Relaxed surfaces of Mg8Be3Ag21 (R3m)

Miller indices refer to the conventional cell with roughly a = 11.5 Å, c = 14.1 Å. A slab's termination, or an adsorbate's site, needn't be the most stable one. Unless it was free, the lattice is the bulk crystal's, which may come from another functional.

A (02-21) slab (42 Ag, 6 Be and 16 Mg atoms), relaxed in RPBE with the first 32 atoms held:
64
Lattice="11.7602 0 0 -5.845 10.2048 0 0 0 21.7345" pbc="T T F"
Be 4.245 4.356 9.351
Mg 2.962 1.743 9.628
Ag 1.631 4.186 9.586
Ag 3.093 6.708 9.586
Ag -2.92 6.795 9.647
Mg 0.065 6.779 9.636
Mg 5.875 6.768 9.628
Ag -1.432 9.362 9.647
Ag -0.042 1.725 9.722
Mg 8.842 1.691 9.701
Ag 5.838 1.774 9.653
Ag -1.459 4.224 9.713
Ag 7.277 4.258 9.653
Ag -4.402 9.368 9.653
Ag 1.524 9.371 9.713
Ag 4.397 9.384 9.722
Ag 7.511 2.463 12.02
Ag 4.421 2.596 12.013
Mg 2.952 5.105 12.023
Ag 5.86 5.078 12.013
Ag 2.93 0.015 12.072
Mg 5.908 0.022 12.077
Mg 11.676 0.049 12.096
Ag 1.397 2.55 12.065
Ag -0.02 5.049 12.055
Mg 8.832 5.067 12.077
Ag -1.432 7.647 12.068
Ag 1.524 7.713 12.055
Ag 4.397 7.725 12.065
Ag 7.358 7.655 12.072
Be 8.954 0.277 12.258
Be 10.125 2.297 12.258
Ag 1.663 5.853 7.09
Ag 1.486 0.944 7.239
Ag 4.352 0.946 7.211
Ag 10.283 0.856 7.245
Mg 0.052 3.431 7.222
Mg 5.748 3.485 7.241
Ag -1.411 5.95 7.225
Ag 7.257 5.958 7.211
Ag 5.835 8.446 7.239
Mg -2.938 8.52 7.223
Ag 0.051 8.472 7.225
Mg 2.964 8.454 7.222
Ag 7.325 0.873 7.271
Ag 8.799 3.414 7.271
Be 3.029 3.739 7.589
Be 4.176 5.718 7.589
Be 10.11 0.957 14.058
Ag 7.512 0.776 14.404
Ag 8.975 3.3 14.404
Ag 1.372 0.85 14.507
Ag 4.456 0.862 14.498
Mg -0.014 3.343 14.469
Ag 2.944 3.393 14.473
Mg 5.95 3.368 14.462
Ag -1.462 5.946 14.51
Ag 1.501 5.947 14.458
Ag 7.382 5.909 14.498
Ag 4.434 5.964 14.473
Mg -2.927 8.513 14.515
Ag 0.029 8.518 14.51
Mg 3.007 8.555 14.469
Ag 5.86 8.592 14.507

A (02-21) slab (42 Ag, 6 Be and 16 Mg atoms), relaxed in RPBE with the first 32 atoms held:
64
Lattice="11.7602 0 0 -5.845 10.2048 0 0 0 21.7345" pbc="T T F"
Ag 1.372 0.85 5.978
Ag 4.456 0.862 5.987
Mg -0.014 3.343 6.016
Ag 2.944 3.393 6.011
Mg 5.95 3.368 6.023
Ag -1.462 5.946 5.975
Ag 1.501 5.947 6.027
Ag 7.382 5.909 5.987
Ag 4.434 5.964 6.011
Mg -2.927 8.513 5.97
Ag 0.029 8.518 5.975
Mg 3.007 8.555 6.016
Ag 5.86 8.592 5.978
Ag 7.512 0.776 6.081
Ag 8.975 3.3 6.081
Be 10.11 0.957 6.426
Be 8.954 0.277 8.227
Be 10.125 2.297 8.227
Ag 2.93 0.015 8.412
Mg 5.908 0.022 8.407
Mg 11.676 0.049 8.388
Ag 1.397 2.55 8.42
Ag -0.02 5.049 8.429
Mg 8.832 5.067 8.407
Ag -1.432 7.647 8.416
Ag 1.524 7.713 8.429
Ag 4.397 7.725 8.42
Ag 7.358 7.655 8.412
Ag 7.511 2.463 8.465
Ag 4.421 2.596 8.472
Mg 2.952 5.105 8.461
Ag 5.86 5.078 8.472
Ag -0.044 1.716 10.745
Ag -1.481 4.199 10.729
Ag 1.535 9.403 10.729
Ag 4.404 9.39 10.745
Mg 8.827 1.7 10.819
Ag 5.825 1.78 10.835
Ag 1.599 4.202 10.808
Ag 7.266 4.266 10.835
Ag 3.064 6.728 10.808
Ag -2.91 6.781 10.827
Ag -4.396 9.365 10.796
Ag -1.415 9.359 10.827
Mg 2.953 1.719 10.851
Be 4.425 4.252 10.853
Mg 0.08 6.77 10.88
Mg 5.892 6.788 10.851
Be 3.089 3.755 12.712
Be 4.193 5.658 12.712
Ag 1.481 0.917 13.225
Ag 7.324 0.868 13.214
Ag 10.286 0.855 13.238
Mg 0.07 3.424 13.205
Ag 8.802 3.418 13.214
Mg 5.743 3.488 13.221
Mg 2.979 8.442 13.205
Mg -2.925 8.512 13.241
Ag 5.856 8.464 13.225
Ag 4.352 0.937 13.263
Ag 1.703 5.829 13.308
Ag -1.398 5.937 13.253
Ag 7.265 5.963 13.263
Ag 0.069 8.467 13.253
